Relaxed crystal structures

Li4O(OH)2 (I4/mmm), relaxed in optB86b-vdW:
{"group": "I4/mmm", "cell": {"a": 3.389, "c": 13.267}, "sites": [["Li", "8g", 0, 0.5, 0.087], ["O", "2a", 0, 0, 0], ["O", "4e", 0, 0, 0.3457], ["H", "4e", 0, 0, 0.2726]]}

K2Li4O3 (I4/mmm), relaxed in optB86b-vdW:
{"group": "I4/mmm", "cell": {"a": 3.415, "c": 17.716}, "sites": [["Li", "8g", 0, 0.5, 0.0635], ["O", "2a", 0, 0, 0], ["O", "4e", 0, 0, 0.3747], ["K", "4e", 0, 0, 0.1881]]}

Rb2Li4O3 (I4/mmm), relaxed in optB86b-vdW:
{"group": "I4/mmm", "cell": {"a": 3.419, "c": 19.997}, "sites": [["Li", "8g", 0, 0.5, 0.0564], ["O", "2a", 0, 0, 0], ["O", "4e", 0, 0, 0.3895], ["Rb", "4e", 0, 0, 0.1771]]}

RbLiO (P4/nmm), relaxed in optB86b-vdW:
{"group": "P4/nmm", "origin": 1, "cell": {"a": 3.551, "c": 7.279}, "sites": [["Li", "2a", 0, 0, 0], ["O", "2c", 0, 0.5, 0.1397], ["Rb", "2c", 0, 0.5, 0.6858]]}

CsLiO (P4/nmm), relaxed in optB86b-vdW:
{"group": "P4/nmm", "origin": 1, "cell": {"a": 3.59, "c": 8.256}, "sites": [["Li", "2a", 0, 0, 0], ["O", "2c", 0, 0.5, 0.12], ["Cs", "2c", 0, 0.5, 0.7002]]}

Cs2Li4O3 (I4/mmm), relaxed in optB86b-vdW:
{"group": "I4/mmm", "cell": {"a": 3.467, "c": 21.696}, "sites": [["Li", "8g", 0, 0.5, 0.0519], ["O", "2a", 0, 0, 0], ["O", "4e", 0, 0, 0.3994], ["Cs", "4e", 0, 0, 0.1713]]}

CsLiO (Cmce), relaxed in optB86b-vdW:
{"group": "Cmce", "cell": {"a": 11.12, "b": 6.499, "c": 6.512}, "sites": [["Cs", "8d", 0.1597, 0, 0], ["Li", "8f", 0, 0.1211, 0.3783], ["O", "8f", 0, 0.1714, 0.6701]]}

CsLiO (R-3m), relaxed in optB86b-vdW:
{"group": "R-3m", "cell": {"a": 3.743, "c": 28.936}, "sites": [["Cs", "6c", 0, 0, 0.1019], ["O", "6c", 0, 0, 0.3781], ["Li", "6c", 0, 0, 0.3131]]}

CsLiO (P4/nmm), relaxed in rev-vdW-DF2:
{"group": "P4/nmm", "origin": 1, "cell": {"a": 3.594, "c": 8.325}, "sites": [["Li", "2a", 0, 0, 0], ["O", "2c", 0, 0.5, 0.1191], ["Cs", "2c", 0, 0.5, 0.7019]]}

CsLiO (P21/c), relaxed in optB86b-vdW:
{"group": "P2_1/c", "cell": {"a": 6.648, "b": 6.224, "c": 6.513, "beta": 120.71}, "sites": [["Cs", "4e", 0.3133, 0.0487, 0.1448], ["Li", "4e", 0.9523, 0.3816, 0.1005], ["O", "4e", 0.0776, 0.6678, 0.2051]]}

CsLiO (Pnma), relaxed in optB86b-vdW:
{"group": "Pnma", "cell": {"a": 6.802, "b": 3.59, "c": 9.433}, "sites": [["Cs", "4c", -0.0071, 0.25, 0.6768], ["Li", "4c", 0.0985, 0.25, -0.0018], ["O", "4c", 0.8159, 0.25, 0.036]]}
